Relaxed structures: Pna21 MgGeN2(010) on Pnma NdRhO3(100)

3 cells of MgGeN2(010) on 2 of NdRhO3(100), with [100] along [001]; the film is strained by +0.3% and −2.7% in the plane and +1.3% along its normal. The learned potential PET-MAD placed the film on the substrate, for up to three pairs of terminations. DFT then relaxed up to 6 Å on each side of the interface, with the rest of the substrate held and the rest of the film rigid, and the same atoms of each slab alone.

The interface (36 Ge, 36 Mg, 72 N, 32 Nd, 96 O and 32 Rh atoms), relaxed in r2SCAN+rVV10:
304
Lattice="5.3421 0 0 0 15.5375 0 0 0 56" pbc="T T F"
O 4.452 0.139 6.765
O 4.451 3.74 6.767
O 4.452 7.907 6.765
O 4.451 11.509 6.767
Nd 0.065 5.823 7.346
Nd 0.065 13.592 7.346
O 2.324 1.937 7.588
O 2.324 9.705 7.588
Rh 2.846 0.076 7.882
Rh 2.843 3.796 7.882
O 3.183 5.822 7.92
Rh 2.846 7.845 7.882
Rh 2.843 11.565 7.882
O 3.183 13.59 7.92
Nd 5.3 1.939 8.024
Nd 5.3 9.708 8.024
O 1.024 4.241 8.957
O 1.027 7.4 8.958
O 1.024 12.009 8.957
O 1.027 15.169 8.958
O 3.646 0.324 9.695
O 3.644 3.563 9.698
O 3.646 8.093 9.695
O 3.644 11.332 9.698
Nd 2.526 5.825 10.306
Nd 2.526 13.594 10.306
O 0.54 1.94 10.425
O 0.54 9.709 10.425
Rh 0.02 0.004 10.723
Rh 0.021 3.874 10.724
Rh 0.02 7.773 10.723
Rh 0.021 11.643 10.724
O 4.812 5.824 10.915
O 4.812 13.593 10.915
Nd 2.769 1.942 11.199
Nd 2.769 9.711 11.199
O 1.685 4.293 11.928
O 1.685 7.36 11.928
O 1.685 12.062 11.928
O 1.685 15.129 11.928
O 4.356 0.408 12.556
O 4.356 3.476 12.556
O 4.356 8.177 12.556
O 4.356 11.245 12.556
Nd 0.135 5.827 13.252
Nd 0.135 13.595 13.252
O 2.085 1.942 13.504
O 2.085 9.711 13.504
Rh 2.671 0 13.698
Rh 2.671 3.884 13.698
Rh 2.671 7.769 13.698
Rh 2.671 11.653 13.698
O 3.257 5.827 13.892
O 3.257 13.595 13.892
Nd 5.208 1.942 14.144
Nd 5.208 9.711 14.144
O 0.986 4.293 14.84
O 0.986 7.36 14.84
O 0.986 12.062 14.84
O 0.986 15.129 14.84
O 3.657 0.408 15.468
O 3.657 3.476 15.468
O 3.657 8.177 15.468
O 3.657 11.245 15.468
Nd 2.537 5.827 16.163
Nd 2.537 13.595 16.163
O 0.586 1.942 16.415
O 0.586 9.711 16.415
Rh 0 0 16.609
Rh 0 3.884 16.609
Rh 0 7.769 16.609
Rh 0 11.653 16.609
O 4.756 5.827 16.803
O 4.756 13.595 16.803
Nd 2.806 1.942 17.055
Nd 2.806 9.711 17.055
O 1.685 4.293 17.751
O 1.685 7.36 17.751
O 1.685 12.062 17.751
O 1.685 15.129 17.751
O 4.356 0.408 18.379
O 4.356 3.476 18.379
O 4.356 8.177 18.379
O 4.356 11.245 18.379
Nd 0.135 5.827 19.075
Nd 0.135 13.595 19.075
O 2.085 1.942 19.327
O 2.085 9.711 19.327
Rh 2.671 0 19.521
Rh 2.671 3.884 19.521
Rh 2.671 7.769 19.521
Rh 2.671 11.653 19.521
O 3.257 5.827 19.715
O 3.257 13.595 19.715
Nd 5.208 1.942 19.967
Nd 5.208 9.711 19.967
O 0.986 4.293 20.663
O 0.986 7.36 20.663
O 0.986 12.062 20.663
O 0.986 15.129 20.663
O 3.657 0.408 21.29
O 3.657 3.476 21.29
O 3.657 8.177 21.29
O 3.657 11.245 21.29
Nd 2.537 5.827 21.986
Nd 2.537 13.595 21.986
O 0.586 1.942 22.238
O 0.586 9.711 22.238
Rh 0 0 22.432
Rh 0 3.884 22.432
Rh 0 7.769 22.432
Rh 0 11.653 22.432
O 4.756 5.827 22.626
O 4.756 13.595 22.626
Nd 2.806 1.942 22.878
Nd 2.806 9.711 22.878
O 1.685 4.293 23.574
O 1.685 7.36 23.574
O 1.685 12.062 23.574
O 1.685 15.129 23.574
O 4.341 11.215 24.138
O 4.38 0.443 24.206
O 4.377 3.47 24.245
O 4.341 8.084 24.195
Nd 0.088 13.673 24.869
Nd 0.156 5.769 24.974
O 2.099 9.664 25.108
Rh 2.648 11.605 25.219
O 2.105 1.945 25.283
Rh 2.691 15.533 25.317
Rh 2.699 3.895 25.449
Rh 2.675 7.731 25.395
O 3.195 13.566 25.361
Nd 5.205 9.627 25.673
O 3.276 5.822 25.756
Nd 5.176 1.954 25.923
O 0.971 11.975 26.227
O 1.03 15.218 26.477
O 0.991 4.168 26.571
O 1.02 7.327 26.572
O 3.618 11.254 26.878
O 3.756 0.269 27.12
O 3.738 3.439 27.244
O 3.699 8.26 27.169
Nd 2.42 13.487 27.6
O 0.624 9.835 27.843
Rh 5.291 11.724 27.956
O 4.671 13.482 28.036
Nd 2.645 6.026 28.067
Nd 2.539 1.724 28.42
Rh 0.103 8.03 28.369
Rh 0.117 3.915 28.524
Rh 0.051 15.183 28.456
O 0.233 1.803 28.623
Nd 2.806 10.065 28.594
O 5.016 5.962 28.675
O 1.391 11.902 29.247
O 1.909 8.023 29.346
O 1.997 4.131 29.384
O 1.972 14.897 29.357
N 4.643 9.039 30.173
N 4.707 14.91 30.372
N 4.788 3.832 30.521
Mg 4.96 1.441 30.613
Mg 5.079 5.905 30.641
Mg 5.244 11.259 30.567
Ge 3.119 14.054 30.657
N 2.873 1.773 30.781
Ge 2.996 3.607 30.83
Ge 3.103 8.254 30.805
N 3.399 12.189 30.813
N 3.184 6.486 30.975
N 2.371 9.406 32.053
Mg 0.398 13.981 32.108
Mg 0.423 8.676 32.161
Ge 2.458 11.326 32.198
N 2.356 14.625 32.211
Ge 2.271 0.94 32.312
Mg 0.412 3.534 32.374
N 2.317 4.191 32.396
N 0.559 6.605 32.444
N 0.668 11.82 32.375
N 0.516 1.481 32.483
Ge 2.313 6.021 32.478
N 3.276 11.745 33.816
N 3.204 1.418 33.852
N 3.221 6.697 33.928
Ge 5.071 11.272 33.919
Ge 4.968 0.879 33.979
Ge 4.971 6.118 33.998
Mg 3.122 8.798 33.961
N 5.116 9.402 34.041
Mg 3.124 13.864 33.965
Mg 3.154 3.461 34.066
N 5.029 4.262 34.136
N 5.073 14.56 34.067
N 0.327 1.639 35.521
N 0.35 6.828 35.532
N 0.352 11.997 35.505
Mg 2.27 0.945 35.631
Ge 0.426 3.499 35.644
Mg 2.27 6.124 35.631
Ge 0.426 8.679 35.644
Mg 2.27 11.303 35.631
Ge 0.426 13.858 35.644
N 2.201 4.029 35.762
N 2.201 9.209 35.762
N 2.201 14.388 35.762
N 4.872 4.03 37.187
N 4.872 9.209 37.187
N 4.872 14.388 37.187
Mg 4.941 0.945 37.32
Ge 3.097 3.499 37.307
Mg 4.941 6.124 37.32
Ge 3.097 8.678 37.307
Mg 4.941 11.303 37.32
Ge 3.097 13.858 37.307
N 3 1.645 37.432
N 3 6.824 37.432
N 3 12.004 37.432
N 2.393 4.229 38.854
N 2.393 9.409 38.854
N 2.393 14.588 38.854
Ge 2.32 0.905 38.982
Mg 0.465 3.528 38.975
Ge 2.32 6.085 38.982
Mg 0.465 8.708 38.975
Ge 2.32 11.264 38.982
Mg 0.465 13.887 38.975
N 0.552 1.431 39.109
N 0.552 6.61 39.109
N 0.552 11.789 39.109
N 3.223 1.431 40.521
N 3.223 6.61 40.521
N 3.223 11.789 40.521
Ge 4.991 0.904 40.648
Ge 4.991 6.084 40.648
Ge 4.991 11.263 40.648
Mg 3.137 3.529 40.654
Mg 3.137 8.708 40.654
Mg 3.137 13.887 40.654
N 5.065 4.229 40.775
N 5.065 9.408 40.775
N 5.065 14.587 40.775
N 0.33 1.645 42.199
N 0.33 6.824 42.199
N 0.33 12.003 42.199
Mg 2.27 0.945 42.309
Ge 0.426 3.499 42.323
Mg 2.27 6.124 42.309
Ge 0.426 8.679 42.323
Mg 2.27 11.303 42.309
Ge 0.426 13.858 42.323
N 2.201 4.029 42.441
N 2.201 9.209 42.441
N 2.201 14.388 42.441
N 4.872 4.03 43.865
N 4.872 9.209 43.865
N 4.872 14.388 43.865
Mg 4.941 0.945 43.999
Ge 3.097 3.499 43.985
Mg 4.941 6.124 43.999
Ge 3.097 8.678 43.985
Mg 4.941 11.303 43.999
Ge 3.097 13.858 43.985
N 3 1.645 44.111
N 3 6.824 44.111
N 3 12.004 44.111
N 2.408 4.229 45.536
N 2.408 9.409 45.536
N 2.408 14.588 45.536
Mg 0.474 3.536 45.615
Mg 0.474 8.715 45.615
Mg 0.474 13.895 45.615
Ge 2.315 0.904 45.658
Ge 2.315 6.084 45.658
Ge 2.315 11.263 45.658
N 0.543 1.445 45.782
N 0.543 6.624 45.782
N 0.543 11.803 45.782
N 3.207 1.432 47.207
N 3.207 6.611 47.207
N 3.207 11.791 47.207
Ge 4.977 0.929 47.323
Ge 4.977 6.108 47.323
Ge 4.977 11.287 47.323
Mg 3.17 3.524 47.369
N 5.048 4.252 47.427
Mg 3.17 8.703 47.369
N 5.048 9.431 47.427
Mg 3.17 13.882 47.369
N 5.048 14.611 47.427
Ge 0.685 3.414 48.705
Ge 0.685 8.593 48.705
Ge 0.685 13.772 48.705
N 0.36 1.657 48.854
N 0.36 6.837 48.854
N 0.36 12.016 48.854
Mg 2.242 0.864 48.98
Mg 2.242 6.043 48.98
Mg 2.242 11.222 48.98
N 2.246 4.038 49.147
N 2.246 9.217 49.147
N 2.246 14.396 49.147

The strained slab of Pna21 MgGeN2(010) alone (36 Ge, 36 Mg and 72 N atoms), relaxed in r2SCAN+rVV10:
144
Lattice="5.3421 0 0 0 15.5375 0 0 0 32" pbc="T T F"
N 4.817 3.982 6.658
N 4.817 9.162 6.658
N 4.817 14.341 6.658
Mg 4.816 0.814 6.816
Mg 4.816 5.993 6.816
Mg 4.816 11.172 6.816
N 2.932 1.599 6.963
N 2.932 6.778 6.963
N 2.932 11.957 6.963
Ge 3.25 3.358 7.094
Ge 3.25 8.538 7.094
Ge 3.25 13.717 7.094
Mg 0.387 3.466 8.435
N 2.27 4.19 8.385
Mg 0.387 8.645 8.435
N 2.27 9.369 8.385
Mg 0.387 13.824 8.435
N 2.27 14.548 8.385
Ge 2.201 0.868 8.485
Ge 2.201 6.047 8.485
Ge 2.201 11.227 8.485
N 0.428 1.378 8.6
N 0.428 6.557 8.599
N 0.428 11.736 8.599
N 3.102 1.386 10.036
N 3.102 6.565 10.036
N 3.102 11.744 10.036
Ge 4.876 0.846 10.147
Ge 4.876 6.026 10.147
Ge 4.876 11.205 10.147
Mg 3.037 3.476 10.189
Mg 3.037 8.655 10.189
Mg 3.037 13.834 10.189
N 4.972 4.168 10.274
N 4.972 9.347 10.274
N 4.972 14.526 10.274
N 0.226 1.582 11.699
N 0.226 6.761 11.699
N 0.226 11.941 11.699
Mg 2.16 0.886 11.816
Ge 0.317 3.441 11.829
Mg 2.16 6.065 11.816
Ge 0.317 8.62 11.829
Mg 2.16 11.244 11.816
Ge 0.317 13.799 11.829
N 2.092 3.971 11.948
N 2.092 9.15 11.948
N 2.092 14.329 11.948
N 4.762 3.971 13.372
N 4.762 9.15 13.372
N 4.762 14.33 13.372
Mg 4.832 0.886 13.506
Ge 2.987 3.441 13.492
Mg 4.832 6.066 13.506
Ge 2.987 8.62 13.492
Mg 4.832 11.245 13.506
Ge 2.987 13.799 13.492
N 2.891 1.587 13.617
N 2.891 6.766 13.617
N 2.891 11.945 13.617
N 2.284 4.171 15.039
N 2.284 9.35 15.039
N 2.284 14.529 15.039
Ge 2.211 0.847 15.167
Mg 0.355 3.47 15.16
Ge 2.211 6.026 15.167
Mg 0.355 8.649 15.16
Ge 2.211 11.205 15.167
Mg 0.355 13.828 15.16
N 0.443 1.372 15.295
N 0.443 6.551 15.295
N 0.443 11.731 15.295
N 3.114 1.373 16.707
N 3.114 6.552 16.707
N 3.114 11.731 16.707
Ge 4.882 0.846 16.834
Mg 3.027 3.47 16.84
Ge 4.882 6.025 16.834
Mg 3.027 8.65 16.84
Ge 4.882 11.204 16.834
Mg 3.027 13.829 16.84
N 4.955 4.17 16.96
N 4.955 9.349 16.96
N 4.955 14.529 16.96
N 0.22 1.586 18.384
N 0.22 6.765 18.384
N 0.22 11.944 18.384
Mg 2.16 0.886 18.495
Ge 0.317 3.441 18.508
Mg 2.16 6.065 18.495
Ge 0.317 8.62 18.508
Mg 2.16 11.244 18.495
Ge 0.317 13.799 18.508
N 2.092 3.971 18.627
N 2.092 9.15 18.627
N 2.092 14.329 18.627
N 4.762 3.971 20.051
N 4.762 9.15 20.051
N 4.762 14.33 20.051
Mg 4.832 0.886 20.185
Ge 2.987 3.441 20.171
Mg 4.832 6.066 20.185
Ge 2.987 8.62 20.171
Mg 4.832 11.245 20.185
Ge 2.987 13.799 20.171
N 2.891 1.587 20.296
N 2.891 6.766 20.296
N 2.891 11.945 20.296
N 2.298 4.171 21.722
N 2.298 9.35 21.722
N 2.298 14.529 21.722
Ge 2.205 0.846 21.843
Mg 0.364 3.478 21.801
Ge 2.205 6.025 21.843
Mg 0.364 8.657 21.801
Ge 2.205 11.204 21.843
Mg 0.364 13.836 21.801
N 0.434 1.387 21.968
N 0.434 6.566 21.968
N 0.434 11.745 21.968
N 3.097 1.374 23.393
N 3.097 6.553 23.393
N 3.097 11.732 23.393
Ge 4.867 0.871 23.509
Ge 4.867 6.05 23.509
Ge 4.867 11.229 23.509
Mg 3.06 3.465 23.555
N 4.939 4.194 23.613
Mg 3.06 8.644 23.555
N 4.939 9.373 23.613
Mg 3.06 13.823 23.555
N 4.939 14.552 23.613
Ge 0.575 3.355 24.891
Ge 0.575 8.534 24.891
Ge 0.575 13.713 24.891
N 0.251 1.599 25.039
N 0.251 6.778 25.039
N 0.251 11.957 25.039
Mg 2.133 0.805 25.166
Mg 2.133 5.985 25.166
Mg 2.133 11.164 25.166
N 2.136 3.979 25.333
N 2.136 9.158 25.333
N 2.136 14.338 25.333

The interface (36 Ge, 36 Mg, 72 N, 32 Nd, 96 O and 32 Rh atoms), relaxed in r2SCAN+rVV10:
304
Lattice="5.3421 0 0 0 15.5375 0 0 0 56" pbc="T T F"
O 4.397 0.103 6.729
O 0.737 3.733 6.699
O 4.397 7.872 6.729
O 0.737 11.502 6.699
Nd 5.318 5.808 7.388
Nd 5.318 13.577 7.388
O 2.444 1.857 7.481
O 2.444 9.626 7.481
O 3.002 5.692 7.848
O 3.002 13.461 7.848
Rh 2.333 3.689 7.949
Rh 2.789 7.741 7.875
Rh 2.333 11.458 7.949
Rh 2.789 15.51 7.875
Nd 5.215 1.9 7.956
Nd 5.215 9.669 7.956
O 0.981 7.432 8.921
O 0.981 15.201 8.921
O 0.996 4.467 9.16
O 0.996 12.236 9.16
O 3.762 3.406 9.504
O 3.762 11.175 9.504
O 3.641 0.295 9.673
O 3.641 8.064 9.673
Nd 2.575 5.853 10.334
Nd 2.575 13.621 10.334
O 0.562 1.937 10.387
O 0.562 9.706 10.387
Rh 0.026 0.008 10.717
Rh 0.026 7.777 10.717
Rh 0.01 3.849 10.764
Rh 0.01 11.618 10.764
O 4.814 5.814 10.934
O 4.814 13.582 10.934
Nd 2.803 1.961 11.158
Nd 2.803 9.73 11.158
O 1.685 4.293 11.926
O 1.685 7.36 11.926
O 1.685 12.062 11.926
O 1.685 15.129 11.926
O 4.356 0.408 12.553
O 4.356 3.476 12.553
O 4.356 8.177 12.553
O 4.356 11.245 12.553
Nd 0.135 5.827 13.249
Nd 0.135 13.595 13.249
O 2.085 1.942 13.501
O 2.085 9.711 13.501
Rh 2.671 0 13.695
Rh 2.671 3.884 13.695
Rh 2.671 7.769 13.695
Rh 2.671 11.653 13.695
O 3.257 5.827 13.889
O 3.257 13.595 13.889
Nd 5.208 1.942 14.141
Nd 5.208 9.711 14.141
O 0.986 4.293 14.837
O 0.986 7.36 14.837
O 0.986 12.062 14.837
O 0.986 15.129 14.837
O 3.657 0.408 15.465
O 3.657 3.476 15.465
O 3.657 8.177 15.465
O 3.657 11.245 15.465
Nd 2.537 5.827 16.161
Nd 2.537 13.595 16.161
O 0.586 1.942 16.412
O 0.586 9.711 16.412
Rh 0 0 16.607
Rh 0 3.884 16.607
Rh 0 7.769 16.607
Rh 0 11.653 16.607
O 4.756 5.827 16.801
O 4.756 13.595 16.801
Nd 2.806 1.942 17.053
Nd 2.806 9.711 17.053
O 1.685 4.293 17.748
O 1.685 7.36 17.748
O 1.685 12.062 17.748
O 1.685 15.129 17.748
O 4.356 0.408 18.376
O 4.356 3.476 18.376
O 4.356 8.177 18.376
O 4.356 11.245 18.376
Nd 0.135 5.827 19.072
Nd 0.135 13.595 19.072
O 2.085 1.942 19.324
O 2.085 9.711 19.324
Rh 2.671 0 19.518
Rh 2.671 3.884 19.518
Rh 2.671 7.769 19.518
Rh 2.671 11.653 19.518
O 3.257 5.827 19.712
O 3.257 13.595 19.712
Nd 5.208 1.942 19.964
Nd 5.208 9.711 19.964
O 0.986 4.293 20.66
O 0.986 7.36 20.66
O 0.986 12.062 20.66
O 0.986 15.129 20.66
O 3.657 0.408 21.288
O 3.657 3.476 21.288
O 3.657 8.177 21.288
O 3.657 11.245 21.288
Nd 2.537 5.827 21.983
Nd 2.537 13.595 21.983
O 0.586 1.942 22.235
O 0.586 9.711 22.235
Rh 0 0 22.429
Rh 0 3.884 22.429
Rh 0 7.769 22.429
Rh 0 11.653 22.429
O 4.756 5.827 22.624
O 4.756 13.595 22.624
Nd 2.806 1.942 22.876
Nd 2.806 9.711 22.876
O 1.685 4.293 23.571
O 1.685 7.36 23.571
O 1.685 12.062 23.571
O 1.685 15.129 23.571
O 4.447 11.161 24.121
O 4.332 0.455 24.187
O 4.319 3.531 24.232
O 4.361 8.035 24.225
Nd 0.096 5.735 24.969
Nd 0.193 13.657 24.954
O 2.234 9.688 25.126
O 2.023 1.968 25.194
Rh 2.819 11.636 25.196
Rh 2.644 0.034 25.313
O 3.249 13.617 25.348
Rh 2.583 3.905 25.422
Rh 2.685 7.704 25.383
Nd 0.014 9.574 25.634
O 3.205 5.796 25.796
Nd 5.084 1.996 25.874
O 1.268 12.011 26.353
O 0.899 15.505 26.407
O 0.977 7.324 26.539
O 0.929 4.184 26.772
O 3.919 11.167 26.793
O 3.552 3.357 27.045
O 3.6 0.283 27.143
O 3.687 8.154 27.131
O 5.109 13.537 27.504
Nd 2.805 13.424 27.659
O 0.711 9.791 27.908
Rh 0.098 11.691 27.996
Nd 2.349 5.966 28.085
Rh 0.071 7.976 28.334
Rh 5.294 15.282 28.269
Nd 2.296 1.754 28.401
Nd 3.103 9.844 28.603
O 5.226 1.865 28.654
Rh 4.689 3.953 28.669
O 4.559 6.022 28.816
O 1.786 14.879 29.036
O 3.848 11.916 29.233
O 1.764 8.17 29.421
O 2.747 3.842 29.465
N 4.707 8.7 30.301
N 4.918 14.558 30.422
N 5.283 3.808 30.636
Mg 5.098 1.73 30.695
Mg 4.961 6.554 30.668
N 1.373 11.152 30.655
Mg 4.941 12.375 30.701
N 1.654 6.075 30.84
Ge 1.064 9.287 30.756
Ge 1.336 14.905 30.787
N 1.757 1.152 30.883
Ge 1.657 4.284 30.907
N 2.111 13.868 32.087
N 2.022 8.726 32.222
Mg 3.962 9.388 32.214
Ge 2.193 11.981 32.185
Ge 2.266 6.869 32.345
Mg 4.012 14.736 32.272
N 2.336 3.595 32.436
Mg 4.244 4.259 32.387
N 3.989 11.527 32.381
N 4.135 1.237 32.523
Ge 2.374 1.766 32.474
N 4.042 6.358 32.512
N 1.333 11.563 33.806
N 1.421 1.107 33.924
N 1.364 6.393 33.912
Ge 4.935 6.914 34.023
Mg 1.387 9.459 34.03
Ge 4.878 12.064 33.952
Mg 1.422 14.541 33.993
Ge 5.016 1.711 34.063
Mg 1.468 4.342 34.092
N 4.783 8.774 34.097
N 4.784 13.93 34.084
N 4.936 3.564 34.196
N 4.245 11.344 35.539
N 4.257 0.977 35.577
N 4.242 6.166 35.569
Mg 2.311 1.68 35.673
Ge 4.154 4.304 35.686
Mg 2.311 6.859 35.673
Ge 4.154 9.483 35.686
Mg 2.311 12.038 35.673
Ge 4.154 14.662 35.686
N 2.379 3.774 35.805
N 2.379 8.953 35.805
N 2.379 14.132 35.805
N 5.051 3.773 37.229
N 5.051 8.953 37.229
N 5.051 14.132 37.229
Ge 1.484 4.304 37.349
Ge 1.484 9.483 37.349
Ge 1.484 14.662 37.349
Mg 4.981 1.679 37.363
Mg 4.981 6.858 37.363
Mg 4.981 12.038 37.363
N 1.58 0.979 37.474
N 1.58 6.158 37.474
N 1.58 11.337 37.474
N 2.187 3.574 38.896
N 2.187 8.753 38.896
N 2.187 13.932 38.896
Ge 2.26 1.719 39.025
Mg 4.116 4.275 39.018
Ge 2.26 6.898 39.025
Mg 4.116 9.454 39.018
Ge 2.26 12.077 39.025
Mg 4.116 14.633 39.018
N 4.029 1.193 39.152
N 4.029 6.372 39.152
N 4.029 11.552 39.152
N 1.357 1.193 40.564
N 1.357 6.372 40.564
N 1.357 11.551 40.564
Ge 4.931 1.72 40.691
Mg 1.444 4.274 40.697
Ge 4.931 6.899 40.691
Mg 1.444 9.453 40.697
Ge 4.931 12.078 40.691
Mg 1.444 14.633 40.697
N 4.858 3.575 40.817
N 4.858 8.754 40.817
N 4.858 13.933 40.817
N 4.251 0.979 42.241
N 4.251 6.159 42.241
N 4.251 11.338 42.241
Mg 2.311 1.68 42.352
Ge 4.154 4.304 42.365
Mg 2.311 6.859 42.352
Ge 4.154 9.483 42.365
Mg 2.311 12.038 42.352
Ge 4.154 14.662 42.365
N 2.379 3.774 42.484
N 2.379 8.953 42.484
N 2.379 14.132 42.484
N 5.051 3.773 43.908
N 5.051 8.953 43.908
N 5.051 14.132 43.908
Mg 4.981 1.679 44.042
Ge 1.484 4.304 44.028
Mg 4.981 6.858 44.042
Ge 1.484 9.483 44.028
Mg 4.981 12.038 44.042
Ge 1.484 14.662 44.028
N 1.58 0.979 44.153
N 1.58 6.158 44.153
N 1.58 11.337 44.153
N 2.173 3.574 45.579
N 2.173 8.753 45.579
N 2.173 13.932 45.579
Ge 2.266 1.72 45.7
Mg 4.107 4.267 45.658
Ge 2.266 6.899 45.7
Mg 4.107 9.446 45.658
Ge 2.266 12.078 45.7
Mg 4.107 14.625 45.658
N 4.037 1.179 45.825
N 4.037 6.358 45.825
N 4.037 11.537 45.825
N 1.374 1.192 47.25
N 1.374 6.371 47.25
N 1.374 11.55 47.25
Ge 4.946 1.695 47.366
Mg 1.411 4.28 47.412
Ge 4.946 6.874 47.366
Mg 1.411 9.459 47.412
Ge 4.946 12.053 47.366
Mg 1.411 14.638 47.412
N 4.875 3.551 47.47
N 4.875 8.73 47.47
N 4.875 13.909 47.47
Ge 3.896 4.39 48.748
Ge 3.896 9.569 48.748
Ge 3.896 14.748 48.748
N 4.22 0.967 48.896
N 4.22 6.146 48.896
N 4.22 11.325 48.896
Mg 2.338 1.76 49.023
Mg 2.338 6.939 49.023
Mg 2.338 12.118 49.023
N 2.335 3.765 49.19
N 2.335 8.945 49.19
N 2.335 14.124 49.19
